Relaxed structures: Fddd BaAu2P4(001) on Pm-3m SrTiO3(110)

3 cells of BaAu2P4(001) on 4 of SrTiO3(110), with [110] along [1-10]; the film is strained by +1.3% and −2.2% in the plane and +0.9% along its normal. The learned potential PET-MAD placed the film on the substrate, for up to three pairs of terminations. DFT then relaxed up to 6 Å on each side of the interface, with the rest of the substrate held and the rest of the film rigid, and the same atoms of each slab alone.

The interface (30 Au, 15 Ba, 84 O, 60 P, 28 Sr and 28 Ti atoms), relaxed in r2SCAN+rVV10:
245
Lattice="0 5.5182 0 -15.6079 0 0 0 0 60.48" pbc="T T F"
O -13.654 4.438 6.952
O -9.752 4.438 6.952
O -5.85 4.438 6.952
O -1.948 4.438 6.952
O -15.606 2.602 7.858
O -11.704 2.602 7.858
O -7.802 2.602 7.858
O -3.9 2.602 7.858
Sr -11.704 0.075 8.034
Sr -7.802 0.075 8.034
Sr -3.901 0.075 8.034
Sr 0.002 0.075 8.034
Ti -13.656 3.034 7.981
Ti -9.754 3.034 7.981
Ti -5.852 3.034 7.981
Ti -1.95 3.034 7.981
O -13.656 1.203 9.271
O -9.754 1.203 9.271
O -5.852 1.203 9.271
O -1.95 1.203 9.271
O -13.658 3.964 9.531
O -9.755 3.964 9.531
O -5.854 3.964 9.531
O -1.952 3.964 9.531
Ti -13.655 0.065 10.758
Ti -9.753 0.065 10.758
Ti -5.851 0.065 10.758
Ti -1.949 0.065 10.758
Sr -11.705 2.793 10.804
Sr -7.803 2.793 10.804
Sr -3.901 2.793 10.804
Sr 0.001 2.793 10.804
O -11.706 5.502 10.766
O -7.804 5.502 10.766
O -3.902 5.502 10.766
O 0 5.502 10.766
O -13.657 1.38 12.151
O -9.755 1.38 12.151
O -5.853 1.38 12.151
O -1.951 1.38 12.151
O -13.657 4.139 12.151
O -9.755 4.139 12.151
O -5.853 4.139 12.151
O -1.951 4.139 12.151
Sr -11.706 0 13.53
Sr -7.804 0 13.53
Sr -3.902 0 13.53
Sr 0 0 13.53
Ti -13.657 2.759 13.53
O -11.706 2.759 13.53
Ti -9.755 2.759 13.53
O -7.804 2.759 13.53
Ti -5.853 2.759 13.53
O -3.902 2.759 13.53
Ti -1.951 2.759 13.53
O 0 2.759 13.53
O -13.657 1.38 14.91
O -9.755 1.38 14.91
O -5.853 1.38 14.91
O -1.951 1.38 14.91
O -13.657 4.139 14.91
O -9.755 4.139 14.91
O -5.853 4.139 14.91
O -1.951 4.139 14.91
Ti -13.657 0 16.289
O -11.706 0 16.289
Ti -9.755 0 16.289
O -7.804 0 16.289
Ti -5.853 0 16.289
O -3.902 0 16.289
Ti -1.951 0 16.289
O 0 0 16.289
Sr -11.706 2.759 16.289
Sr -7.804 2.759 16.289
Sr -3.902 2.759 16.289
Sr 0 2.759 16.289
O -13.657 1.38 17.669
O -9.755 1.38 17.669
O -5.853 1.38 17.669
O -1.951 1.38 17.669
O -13.657 4.139 17.669
O -9.755 4.139 17.669
O -5.853 4.139 17.669
O -1.951 4.139 17.669
Sr -11.706 0 19.048
Sr -7.804 0 19.048
Sr -3.902 0 19.048
Sr 0 0 19.048
Ti -13.657 2.759 19.048
O -11.706 2.759 19.048
Ti -9.755 2.759 19.048
O -7.804 2.759 19.048
Ti -5.853 2.759 19.048
O -3.902 2.759 19.048
Ti -1.951 2.759 19.048
O 0 2.759 19.048
O -13.645 4.209 20.378
O -9.792 4.18 20.419
O -5.839 4.17 20.364
O -1.94 4.16 20.415
O -13.665 1.448 20.54
O -9.747 1.429 20.548
O -5.861 1.403 20.514
O -1.933 1.411 20.495
Ti -1.97 0.004 21.743
Sr -3.955 2.736 21.737
Sr -0.011 2.748 21.727
Sr -11.66 2.765 21.743
Ti -9.725 0.027 21.845
Sr -7.755 2.757 21.805
O -7.815 5.448 21.837
Ti -13.634 5.517 21.772
O -3.873 5.511 21.819
O 0 5.478 21.828
O -11.722 0.018 21.868
Ti -5.874 5.511 21.86
O -13.664 3.887 23.013
O -5.777 3.865 22.981
O -9.819 3.97 23.102
O -1.959 3.99 23.119
O -1.92 1.214 23.343
O -13.707 1.137 23.414
O -5.862 1.107 23.365
O -9.73 1.121 23.474
Ti -13.637 2.745 24.396
Ti -1.964 2.777 24.435
Sr -0.08 5.47 24.443
Sr -3.909 0.019 24.518
O -7.78 2.702 24.507
Ti -9.693 2.872 24.522
O -3.84 2.535 24.615
O -11.774 2.592 24.575
O -0.006 2.63 24.606
Ti -5.821 2.904 24.608
Sr -11.622 5.46 24.632
Sr -7.752 0.017 24.812
O -5.7 4.382 25.522
O -13.756 4.521 25.524
O -2.033 4.293 25.757
O -9.803 3.981 25.9
P -13.768 4.333 27.114
Au -0.991 1.597 27.33
P -6.083 1.75 27.297
P -1.88 3.798 27.322
Au -13.146 2.127 27.361
Au -6.881 3.909 27.765
P -12.261 0.062 27.938
P -7.729 0.576 28.005
P -0.121 4.937 27.971
Ba -9.839 3.456 28.651
Ba -4.53 5.427 29.555
Ba -14.715 1.792 30.042
P -7.218 0.725 31.308
P -11.863 0.998 31.327
P -2.058 2.579 31.323
P -6.742 2.872 31.297
P -12.411 4.386 31.319
P -1.512 4.702 31.33
Au -9.543 0.824 31.373
Au -4.399 2.702 31.456
Au -14.762 4.554 31.562
Au -14.758 1.793 33.222
Au -9.555 3.633 33.222
Au -4.352 5.472 33.222
P -6.682 0.084 33.381
P -12.429 1.648 33.385
P -1.48 1.924 33.381
P -7.226 3.487 33.385
P -11.885 3.763 33.381
P -2.023 5.327 33.385
Ba -9.547 0.873 35.115
Ba -4.344 2.712 35.115
Ba -14.749 4.551 35.115
P -0.839 1.487 36.844
P -11.244 3.326 36.844
P -6.041 5.166 36.844
P -2.645 0.253 36.852
P -13.05 2.092 36.852
P -7.848 3.932 36.852
Au -6.947 1.787 37.015
Au -1.744 3.627 37.015
Au -12.149 5.466 37.015
Au -9.55 0.87 38.728
Au -4.347 2.709 38.728
Au -14.752 4.549 38.728
P -3.438 0.568 38.896
P -0.045 1.177 38.891
P -13.843 2.407 38.896
P -10.45 3.016 38.891
P -8.641 4.247 38.896
P -5.248 4.855 38.891
Ba -6.947 1.791 40.627
Ba -1.744 3.63 40.627
Ba -12.149 5.469 40.627
P -15.028 0.73 42.356
P -4.076 1.004 42.361
P -9.826 2.569 42.356
P -14.481 2.843 42.361
P -4.623 4.408 42.356
P -9.278 4.683 42.361
Au -1.748 0.875 42.521
Au -12.154 2.714 42.521
Au -6.951 4.554 42.521
Au -6.954 1.793 44.248
Au -1.751 3.633 44.248
Au -12.156 5.472 44.248
P -14.486 0.084 44.407
P -4.625 1.648 44.411
P -9.284 1.924 44.407
P -15.03 3.487 44.411
P -4.081 3.763 44.407
P -9.827 5.327 44.411
Ba -1.743 0.873 46.141
Ba -12.148 2.712 46.141
Ba -6.945 4.551 46.141
P -10.449 0.253 47.878
P -8.642 1.487 47.87
P -5.246 2.092 47.878
P -3.44 3.326 47.87
P -0.044 3.932 47.878
P -13.845 5.166 47.87
Au -14.751 1.787 48.041
Au -9.548 3.627 48.041
Au -4.346 5.466 48.041
Au -1.732 0.886 49.756
Au -12.138 2.725 49.756
Au -6.935 4.564 49.756
P -11.258 0.566 49.93
P -7.876 1.181 49.908
P -6.055 2.405 49.93
P -2.674 3.021 49.908
P -0.852 4.245 49.93
P -13.079 4.86 49.908
Ba -14.705 1.742 51.666
Ba -9.503 3.581 51.666
Ba -4.3 5.42 51.666
P -11.602 0.788 52.922
P -6.399 2.627 52.922
P -1.197 4.467 52.922
Au -9.308 0.823 53.411
Au -4.105 2.662 53.411
Au -14.51 4.502 53.411
P -6.989 0.768 53.585
P -1.786 2.607 53.585
P -12.191 4.447 53.585

The strained slab of Fddd BaAu2P4(001) alone (30 Au, 15 Ba and 60 P atoms), relaxed in r2SCAN+rVV10:
105
Lattice="0 5.5182 0 -15.6079 0 0 0 0 40.32" pbc="T T F"
P -13.431 3.876 6.935
P -1.499 3.165 7.028
Au -0.626 1.016 7.181
Au -12.744 1.687 7.223
P -15.466 4.363 7.606
P -11.867 5.103 7.586
P -5.642 1.875 7.866
Au -6.447 4.007 8.328
P -7.123 0.679 8.821
Ba -3.487 5.302 8.828
Ba -9.601 3.453 9.336
Ba -14.713 1.825 9.753
P -7.238 0.805 11.21
P -11.868 0.996 11.202
P -2.02 2.553 11.207
Au -4.357 2.729 11.228
P -6.701 2.936 11.188
P -12.353 4.376 11.196
P -1.413 4.662 11.239
Au -9.553 0.821 11.37
Au -14.689 4.529 11.403
Au -14.714 1.787 13.106
Au -9.512 3.626 13.106
Au -4.309 5.466 13.106
P -6.639 0.078 13.266
P -12.385 1.642 13.269
P -1.436 1.917 13.266
P -7.183 3.481 13.269
P -11.842 3.757 13.266
P -1.98 5.32 13.269
Ba -9.503 0.866 14.999
Ba -4.301 2.706 14.999
Ba -14.706 4.545 14.999
P -2.602 0.247 16.736
P -0.795 1.48 16.728
P -13.007 2.086 16.736
P -11.2 3.32 16.728
P -7.804 3.925 16.736
P -5.998 5.159 16.728
Au -6.904 1.781 16.9
Au -1.701 3.62 16.9
Au -12.106 5.46 16.9
Au -9.507 0.864 18.612
Au -4.304 2.703 18.612
Au -14.709 4.543 18.612
P -3.395 0.561 18.78
P -0.002 1.17 18.775
P -13.8 2.401 18.78
P -10.407 3.01 18.775
P -8.598 4.24 18.78
P -5.204 4.849 18.775
Ba -6.903 1.784 20.511
Ba -1.701 3.624 20.511
Ba -12.106 5.463 20.511
P -14.985 0.723 22.24
P -4.032 0.998 22.246
P -9.782 2.563 22.24
P -14.438 2.837 22.246
P -4.58 4.402 22.24
P -9.235 4.676 22.246
Au -1.705 0.869 22.405
Au -12.11 2.708 22.405
Au -6.908 4.548 22.405
Au -6.91 1.787 24.132
Au -1.708 3.626 24.132
Au -12.113 5.466 24.132
P -14.443 0.078 24.292
P -4.581 1.642 24.295
P -9.24 1.917 24.292
P -14.987 3.481 24.295
P -4.038 3.757 24.292
P -9.784 5.32 24.295
Ba -1.699 0.866 26.025
Ba -12.105 2.706 26.025
Ba -6.902 4.545 26.025
P -10.406 0.247 27.762
P -8.599 1.48 27.754
P -5.203 2.086 27.762
P -3.397 3.32 27.754
P 0 3.925 27.762
P -13.802 5.159 27.754
Au -14.707 1.781 27.926
Au -9.505 3.62 27.926
Au -4.302 5.46 27.926
Au -1.689 0.879 29.64
Au -12.095 2.719 29.64
Au -6.892 4.558 29.64
P -11.214 0.56 29.814
P -7.833 1.175 29.792
P -6.011 2.399 29.814
P -2.63 3.014 29.792
P -0.809 4.239 29.814
P -13.036 4.854 29.792
Ba -14.662 1.735 31.551
Ba -9.459 3.575 31.551
Ba -4.257 5.414 31.551
P -11.559 0.782 32.806
P -6.356 2.621 32.806
P -1.153 4.46 32.806
Au -9.264 0.816 33.295
Au -4.062 2.656 33.295
Au -14.467 4.495 33.295
P -6.946 0.762 33.469
P -1.743 2.601 33.469
P -12.148 4.441 33.469
